Relaxed structures from a DFT study of Al on Si's site at the 90° Shockley partial in Si (Fd-3m)

They can include metastable forms and reference structures, such as a clean host or a free molecule. Learned potentials proposed many of the starting structures, and made any amorphous part.

Carriers that the clean core traps (Si576, charge +2), relaxed in r2SCAN:
576
Lattice="18.8602 -18.9094 0.0129 21.0645 18.9094 -0.0214 0 0 15.3992" pbc="T T T"
Si 19.636 -16.148 0.018
Si 21.829 -15.349 0.02
Si 15.066 -12.994 0.014
Si 21.733 -12.989 0.014
Si 17.288 -12.202 0.016
Si 23.921 -12.162 0.012
Si 10.548 -9.864 0.017
Si 17.258 -9.834 0.012
Si 23.896 -9.818 0.008
Si 19.484 -9.052 0.01
Si 19.517 -6.689 0.011
Si 26.127 -6.698 0.001
Si 8.262 -5.884 0.01
Si 15.067 -5.897 0.005
Si 21.745 -5.901 0.007
Si 28.34 -5.931 0.022
Si 28.384 -3.586 0.031
Si 15.167 -3.53 0.005
Si 21.853 -3.539 0.009
Si 3.683 -2.759 0.02
Si 17.44 -2.757 0.005
Si 24.088 -2.752 0.001
Si 17.74 -0.406 0.014
Si 1.081 0.396 0.029
Si 19.978 0.396 -0.005
Si 20.263 2.748 0.007
Si 34.011 2.707 0.014
Si 7.339 2.788 0.002
Si 13.746 2.892 0.017
Si 29.334 3.434 0.046
Si 22.512 3.542 0.006
Si 36.223 3.549 0.003
Si 15.955 3.602 0.007
Si 29.363 5.831 0.022
Si 16.018 5.939 0.01
Si 22.622 5.903 0.005
Si 31.608 6.645 -0.001
Si 18.229 6.708 0.003
Si 24.866 6.677 0.007
Si 24.897 9.046 0.004
Si 11.643 9.06 -0.009
Si 18.251 9.057 0.006
Si 13.851 9.824 0.025
Si 20.46 9.847 -0.001
Si 27.131 9.828 0.015
Si 20.425 12.206 -0.003
Si 27.106 12.204 0.002
Si 16.023 12.941 -0.011
Si 22.636 12.993 -0.004
Si 22.536 15.355 -0.007
Si 18.105 16.134 -0.011
Si 3.345 -0.399 0.081
Si 7.629 0.425 0.073
Si 13.826 12.157 0.057
Si 30.597 -2.853 0.157
Si 13.35 0.61 0.263
Si 31.136 -0.608 0.661
Si 11.135 0.613 1.255
Si 33.341 -0.606 1.663
Si 11.72 -3.426 1.806
Si 10.578 2.864 1.76
Si 16.318 -16.145 1.942
Si 18.523 -15.346 1.944
Si 18.417 -12.986 1.938
Si 25.021 -12.96 1.923
Si 13.893 -12.253 1.938
Si 20.626 -12.199 1.936
Si 13.89 -9.861 1.93
Si 20.594 -9.839 1.933
Si 27.186 -9.82 1.907
Si 16.129 -9.062 1.939
Si 29.406 -9.096 1.926
Si 9.432 -9.041 1.943
Si 22.803 -9.042 1.933
Si 29.4 -6.776 1.933
Si 16.165 -6.685 1.941
Si 22.833 -6.689 1.932
Si 9.436 -6.637 1.931
Si 18.411 -5.907 1.937
Si 25.049 -5.909 1.925
Si 11.687 -5.825 1.87
Si 25.141 -3.555 1.929
Si 4.835 -3.536 1.949
Si 18.518 -3.541 1.941
Si 33.748 -2.896 1.928
Si 20.768 -2.751 1.93
Si 14.056 -2.703 1.909
Si 21.049 -0.398 1.914
Si 27.614 -0.428 1.883
Si 23.32 0.39 1.863
Si 37.707 0.404 1.914
Si 23.625 2.741 1.919
Si 4.074 2.76 1.934
Si 16.969 2.754 1.937
Si 32.729 3.388 1.93
Si 19.194 3.543 1.933
Si 25.918 3.491 1.915
Si 6.229 3.606 1.905
Si 12.713 3.727 1.921
Si 32.718 5.803 1.921
Si 19.301 5.901 1.93
Si 25.991 5.869 1.922
Si 12.735 6.034 1.932
Si 14.951 6.736 1.935
Si 21.525 6.695 1.929
Si 8.343 6.766 1.863
Si 28.269 9.03 1.938
Si 14.954 9.065 1.946
Si 21.56 9.057 1.928
Si 17.156 9.846 1.93
Si 23.785 9.844 1.927
Si 17.118 12.191 1.928
Si 23.759 12.211 1.924
Si 19.313 12.987 1.923
Si 25.983 13.006 1.927
Si 19.208 15.341 1.915
Si 21.399 16.142 1.916
Si 21.079 18.503 1.925
Si 31.595 -6.011 2.019
Si 27.357 -2.785 1.957
Si 7.06 -2.708 1.956
Si 14.53 -0.375 2.01
Si 4.478 0.412 2
Si 16.747 0.398 1.962
Si 30.383 2.648 2.032
Si 28.252 6.63 1.961
Si 31.573 -3.686 2.089
Si 6.79 -0.343 2.107
Si 29.81 0.34 2.323
Si 11.234 -0.344 3.462
Si 34.251 0.339 3.678
Si 9.47 3.68 3.696
Si 26.089 -9.07 3.839
Si 12.774 -9.032 3.846
Si 12.791 -6.632 3.825
Si 24.075 -2.758 3.848
Si 10.66 -2.65 3.754
Si 24.297 -0.402 3.823
Si 36.563 -0.415 3.785
Si 1.101 0.404 3.847
Si 26.515 0.371 3.775
Si 33.981 2.705 3.828
Si 13.686 2.78 3.828
Si 22.526 3.539 3.844
Si 36.207 3.533 3.836
Si 22.634 5.905 3.849
Si 9.448 6.005 3.765
Si 24.879 6.683 3.844
Si 24.914 9.06 3.846
Si 20.416 12.196 3.848
Si 27.149 12.252 3.847
Si 22.625 12.983 3.847
Si 22.518 15.343 3.841
Si 18.108 16.147 3.838
Si 19.642 -16.145 3.869
Si 21.833 -15.344 3.87
Si 15.059 -13.009 3.858
Si 21.729 -12.99 3.862
Si 17.283 -12.213 3.861
Si 23.925 -12.195 3.857
Si 10.546 -9.87 3.863
Si 17.259 -9.846 3.858
Si 23.888 -9.849 3.855
Si 19.484 -9.06 3.857
Si 19.519 -6.697 3.857
Si 26.092 -6.741 3.85
Si 28.309 -6.039 3.853
Si 15.052 -5.871 3.863
Si 21.743 -5.904 3.855
Si 8.324 -5.805 3.864
Si 28.33 -3.731 3.864
Si 34.814 -3.61 3.88
Si 15.127 -3.494 3.87
Si 21.849 -3.546 3.852
Si 8.312 -3.39 3.855
Si 3.659 -2.768 3.864
Si 17.419 -2.744 3.866
Si 3.333 -0.407 3.87
Si 17.725 -0.393 3.923
Si 13.43 0.423 3.902
Si 19.996 0.394 3.872
Si 20.276 2.748 3.855
Si 26.988 2.7 3.877
Si 7.295 2.891 3.857
Si 15.902 3.551 3.857
Si 29.356 5.823 3.916
Si 15.995 5.904 3.86
Si 31.607 6.635 3.855
Si 18.21 6.685 3.853
Si 11.643 6.77 3.852
Si 18.24 9.039 3.851
Si 11.638 9.09 3.859
Si 13.858 9.815 3.878
Si 20.449 9.836 3.852
Si 27.153 9.859 3.855
Si 13.84 12.138 3.909
Si 16.021 12.956 3.862
Si 30.465 -2.869 4.025
Si 29.324 3.425 3.979
Si 7.701 0.601 4.122
Si 29.908 -0.618 4.53
Si 9.906 0.603 5.123
Si 27.694 -0.614 5.522
Si 10.446 2.848 5.628
Si 11.71 -3.436 5.739
Si 33.412 -0.429 5.712
Si 37.695 0.396 5.704
Si 8.356 6.746 5.715
Si 21.099 18.51 5.743
Si 16.294 -16.153 5.786
Si 18.506 -15.357 5.792
Si 18.407 -12.995 5.789
Si 25.02 -12.945 5.796
Si 13.936 -12.206 5.783
Si 20.618 -12.208 5.788
Si 13.911 -9.83 5.77
Si 20.584 -9.849 5.785
Si 27.193 -9.829 5.76
Si 22.792 -9.06 5.779
Si 29.4 -9.066 5.794
Si 9.43 -9.047 5.79
Si 16.146 -9.048 5.781
Si 16.178 -6.68 5.778
Si 22.815 -6.711 5.782
Si 29.396 -6.743 5.802
Si 9.435 -6.646 5.786
Si 31.603 -6.001 5.843
Si 18.421 -5.906 5.78
Si 25.026 -5.943 5.775
Si 11.681 -5.833 5.763
Si 4.819 -3.551 5.781
Si 25.089 -3.606 5.778
Si 18.532 -3.545 5.78
Si 27.298 -2.896 5.768
Si 20.781 -2.751 5.779
Si 33.703 -2.792 5.783
Si 7.031 -2.709 5.771
Si 14.017 -2.697 5.818
Si 21.067 -0.4 5.79
Si 4.318 0.406 5.823
Si 16.589 0.405 5.845
Si 23.305 0.403 5.771
Si 16.956 2.748 5.785
Si 4.076 2.772 5.783
Si 23.603 2.754 5.781
Si 19.191 3.536 5.776
Si 25.876 3.528 5.78
Si 32.856 3.509 5.786
Si 6.237 3.628 5.801
Si 12.659 3.581 5.754
Si 12.703 5.926 5.763
Si 19.299 5.898 5.778
Si 25.976 5.895 5.78
Si 32.781 5.882 5.775
Si 14.917 6.693 5.784
Si 21.527 6.686 5.774
Si 28.231 6.666 5.81
Si 14.938 9.034 5.8
Si 21.56 9.05 5.774
Si 28.26 9.051 5.788
Si 17.147 9.814 5.777
Si 23.785 9.832 5.773
Si 17.121 12.159 5.773
Si 23.755 12.2 5.769
Si 19.309 12.986 5.771
Si 25.977 12.992 5.771
Si 19.213 15.346 5.765
Si 21.406 16.146 5.767
Si 31.577 -3.678 5.898
Si 6.526 -0.375 5.884
Si 14.266 -0.336 5.947
Si 30.633 2.68 5.888
Si 31.229 0.373 6.176
Si 9.812 -0.376 7.309
Si 26.778 0.333 7.538
Si 10.41 -2.683 7.597
Si 24.456 -0.408 7.639
Si 34.515 0.372 7.601
Si 9.466 3.673 7.587
Si 9.44 5.996 7.642
Si 19.636 -16.148 7.718
Si 21.829 -15.349 7.719
Si 15.066 -12.994 7.714
Si 21.733 -12.989 7.713
Si 17.288 -12.202 7.715
Si 23.921 -12.162 7.711
Si 10.548 -9.864 7.716
Si 17.258 -9.835 7.712
Si 23.896 -9.818 7.708
Si 12.783 -9.052 7.697
Si 19.483 -9.052 7.71
Si 26.106 -9.038 7.685
Si 12.813 -6.667 7.675
Si 19.517 -6.688 7.711
Si 26.127 -6.697 7.7
Si 8.262 -5.884 7.71
Si 15.068 -5.897 7.705
Si 21.745 -5.901 7.707
Si 28.34 -5.931 7.721
Si 28.384 -3.586 7.73
Si 34.804 -3.631 7.684
Si 8.186 -3.511 7.698
Si 15.167 -3.53 7.705
Si 21.854 -3.539 7.709
Si 3.683 -2.759 7.72
Si 17.44 -2.757 7.704
Si 24.088 -2.752 7.7
Si 17.74 -0.406 7.713
Si 36.723 -0.409 7.662
Si 1.081 0.396 7.728
Si 19.978 0.396 7.694
Si 20.263 2.748 7.706
Si 27.027 2.694 7.667
Si 34.011 2.706 7.713
Si 7.339 2.788 7.701
Si 13.746 2.892 7.716
Si 29.333 3.434 7.746
Si 22.512 3.543 7.705
Si 36.222 3.549 7.703
Si 15.955 3.602 7.706
Si 29.362 5.831 7.722
Si 16.018 5.939 7.71
Si 22.623 5.904 7.705
Si 31.608 6.645 7.699
Si 11.646 6.738 7.683
Si 18.229 6.708 7.703
Si 24.866 6.678 7.707
Si 24.897 9.046 7.704
Si 11.643 9.061 7.691
Si 18.251 9.057 7.705
Si 13.851 9.824 7.724
Si 20.46 9.847 7.699
Si 27.131 9.828 7.715
Si 20.425 12.206 7.697
Si 27.106 12.204 7.701
Si 16.023 12.941 7.688
Si 22.636 12.993 7.695
Si 22.536 15.355 7.693
Si 18.105 16.134 7.688
Si 3.345 -0.399 7.78
Si 7.629 0.425 7.773
Si 13.826 12.158 7.757
Si 30.597 -2.853 7.856
Si 13.35 0.61 7.963
Si 31.136 -0.608 8.361
Si 11.135 0.613 8.954
Si 33.34 -0.605 9.363
Si 11.72 -3.426 9.506
Si 10.578 2.864 9.46
Si 16.317 -16.144 9.641
Si 18.522 -15.345 9.643
Si 18.416 -12.986 9.638
Si 25.021 -12.96 9.622
Si 13.893 -12.254 9.637
Si 20.626 -12.198 9.636
Si 13.89 -9.861 9.629
Si 20.594 -9.839 9.632
Si 27.186 -9.82 9.607
Si 16.129 -9.062 9.638
Si 29.406 -9.096 9.626
Si 9.432 -9.041 9.643
Si 22.803 -9.042 9.633
Si 29.4 -6.776 9.632
Si 16.165 -6.685 9.641
Si 22.833 -6.689 9.632
Si 9.436 -6.637 9.63
Si 18.41 -5.907 9.636
Si 25.049 -5.908 9.625
Si 11.687 -5.825 9.569
Si 25.142 -3.555 9.628
Si 4.835 -3.536 9.649
Si 18.518 -3.541 9.641
Si 33.748 -2.895 9.628
Si 20.769 -2.752 9.63
Si 14.056 -2.702 9.608
Si 21.049 -0.398 9.613
Si 27.613 -0.427 9.583
Si 23.32 0.39 9.562
Si 37.707 0.404 9.614
Si 23.625 2.741 9.619
Si 4.074 2.76 9.634
Si 16.969 2.754 9.637
Si 32.731 3.388 9.63
Si 19.194 3.543 9.633
Si 25.918 3.491 9.615
Si 6.229 3.606 9.605
Si 12.713 3.727 9.62
Si 32.718 5.803 9.621
Si 19.301 5.901 9.63
Si 25.991 5.869 9.622
Si 12.735 6.034 9.631
Si 14.951 6.736 9.634
Si 21.525 6.695 9.628
Si 8.342 6.766 9.562
Si 28.269 9.03 9.638
Si 14.954 9.065 9.646
Si 21.56 9.058 9.627
Si 17.156 9.846 9.629
Si 23.785 9.844 9.626
Si 17.118 12.191 9.627
Si 23.759 12.211 9.624
Si 19.313 12.987 9.622
Si 25.983 13.006 9.627
Si 19.208 15.341 9.614
Si 21.399 16.143 9.615
Si 21.079 18.503 9.624
Si 31.595 -6.01 9.719
Si 27.358 -2.784 9.657
Si 7.06 -2.708 9.656
Si 14.53 -0.374 9.71
Si 4.478 0.412 9.7
Si 16.747 0.399 9.662
Si 30.383 2.648 9.731
Si 28.252 6.63 9.66
Si 31.572 -3.685 9.789
Si 6.79 -0.343 9.807
Si 29.81 0.34 10.023
Si 11.234 -0.344 11.162
Si 34.252 0.339 11.378
Si 9.471 3.68 11.395
Si 26.089 -9.07 11.538
Si 12.774 -9.032 11.546
Si 12.791 -6.632 11.524
Si 24.075 -2.758 11.548
Si 10.66 -2.65 11.454
Si 24.297 -0.402 11.523
Si 36.563 -0.415 11.485
Si 1.101 0.404 11.547
Si 26.515 0.371 11.475
Si 33.982 2.705 11.528
Si 13.686 2.78 11.527
Si 22.526 3.539 11.544
Si 36.207 3.533 11.535
Si 22.634 5.905 11.548
Si 9.448 6.005 11.465
Si 24.88 6.683 11.544
Si 24.914 9.06 11.546
Si 20.416 12.196 11.548
Si 27.15 12.252 11.547
Si 22.625 12.983 11.546
Si 22.518 15.343 11.54
Si 18.108 16.146 11.537
Si 19.642 -16.145 11.568
Si 21.833 -15.344 11.569
Si 15.059 -13.009 11.557
Si 21.729 -12.99 11.562
Si 17.283 -12.213 11.56
Si 23.925 -12.195 11.557
Si 10.547 -9.87 11.563
Si 17.258 -9.846 11.558
Si 23.888 -9.849 11.555
Si 19.483 -9.06 11.557
Si 19.519 -6.697 11.556
Si 26.092 -6.741 11.55
Si 28.309 -6.039 11.553
Si 15.052 -5.871 11.563
Si 21.743 -5.905 11.555
Si 8.325 -5.805 11.564
Si 28.33 -3.731 11.564
Si 34.814 -3.61 11.579
Si 15.127 -3.494 11.57
Si 21.85 -3.546 11.552
Si 8.312 -3.39 11.554
Si 3.659 -2.768 11.564
Si 17.419 -2.744 11.566
Si 3.333 -0.407 11.57
Si 17.725 -0.393 11.622
Si 13.431 0.423 11.602
Si 19.996 0.394 11.571
Si 20.276 2.748 11.555
Si 26.988 2.7 11.576
Si 7.295 2.891 11.556
Si 15.902 3.551 11.556
Si 29.356 5.823 11.615
Si 15.995 5.904 11.559
Si 31.607 6.635 11.554
Si 18.21 6.685 11.552
Si 11.643 6.77 11.552
Si 18.24 9.038 11.551
Si 11.638 9.09 11.559
Si 13.858 9.815 11.577
Si 20.449 9.836 11.552
Si 27.153 9.859 11.555
Si 13.84 12.139 11.609
Si 16.021 12.955 11.562
Si 30.465 -2.869 11.724
Si 29.324 3.424 11.679
Si 7.701 0.601 11.822
Si 29.908 -0.618 12.229
Si 9.906 0.603 12.822
Si 27.694 -0.614 13.222
Si 10.446 2.847 13.328
Si 11.71 -3.436 13.439
Si 33.413 -0.429 13.412
Si 37.695 0.396 13.404
Si 8.356 6.746 13.414
Si 21.099 18.51 13.443
Si 16.295 -16.153 13.485
Si 18.507 -15.357 13.491
Si 18.407 -12.995 13.489
Si 25.02 -12.945 13.496
Si 13.936 -12.206 13.482
Si 20.618 -12.208 13.488
Si 13.911 -9.83 13.47
Si 20.583 -9.849 13.485
Si 27.192 -9.829 13.46
Si 22.792 -9.06 13.479
Si 29.4 -9.066 13.494
Si 9.43 -9.047 13.489
Si 16.146 -9.049 13.481
Si 16.178 -6.68 13.478
Si 22.815 -6.711 13.481
Si 29.396 -6.743 13.502
Si 9.435 -6.647 13.485
Si 31.603 -6.001 13.542
Si 18.421 -5.906 13.48
Si 25.026 -5.943 13.475
Si 11.681 -5.833 13.463
Si 4.819 -3.551 13.48
Si 25.089 -3.607 13.478
Si 18.532 -3.545 13.48
Si 27.298 -2.896 13.468
Si 20.781 -2.751 13.478
Si 33.703 -2.792 13.483
Si 7.031 -2.709 13.47
Si 14.017 -2.697 13.518
Si 21.067 -0.4 13.49
Si 4.318 0.406 13.522
Si 16.589 0.405 13.545
Si 23.305 0.403 13.471
Si 16.957 2.748 13.484
Si 4.076 2.772 13.483
Si 23.603 2.754 13.48
Si 19.191 3.536 13.476
Si 25.876 3.527 13.48
Si 32.856 3.509 13.485
Si 6.237 3.627 13.5
Si 12.659 3.58 13.454
Si 12.703 5.926 13.463
Si 19.299 5.898 13.477
Si 25.976 5.894 13.48
Si 32.781 5.882 13.475
Si 14.917 6.693 13.484
Si 21.527 6.686 13.473
Si 28.231 6.665 13.51
Si 14.938 9.033 13.499
Si 21.56 9.05 13.474
Si 28.26 9.05 13.487
Si 17.147 9.814 13.476
Si 23.785 9.832 13.472
Si 17.121 12.158 13.473
Si 23.755 12.2 13.469
Si 19.309 12.986 13.471
Si 25.977 12.992 13.47
Si 19.213 15.346 13.465
Si 21.406 16.146 13.466
Si 31.577 -3.678 13.597
Si 6.526 -0.375 13.583
Si 14.266 -0.336 13.647
Si 30.633 2.679 13.588
Si 31.229 0.372 13.875
Si 9.812 -0.376 15.009
Si 26.778 0.332 15.237
Si 10.41 -2.683 15.296
Si 24.456 -0.408 15.339
Si 34.515 0.372 15.301
Si 9.466 3.672 15.287
Si 9.44 5.995 15.342
Si 12.783 -9.053 15.397
Si 26.106 -9.038 15.385
Si 12.813 -6.668 15.374
Si 34.805 -3.632 15.383
Si 8.186 -3.511 15.398
Si 36.723 -0.41 15.361
Si 27.027 2.694 15.366
Si 11.646 6.738 15.382
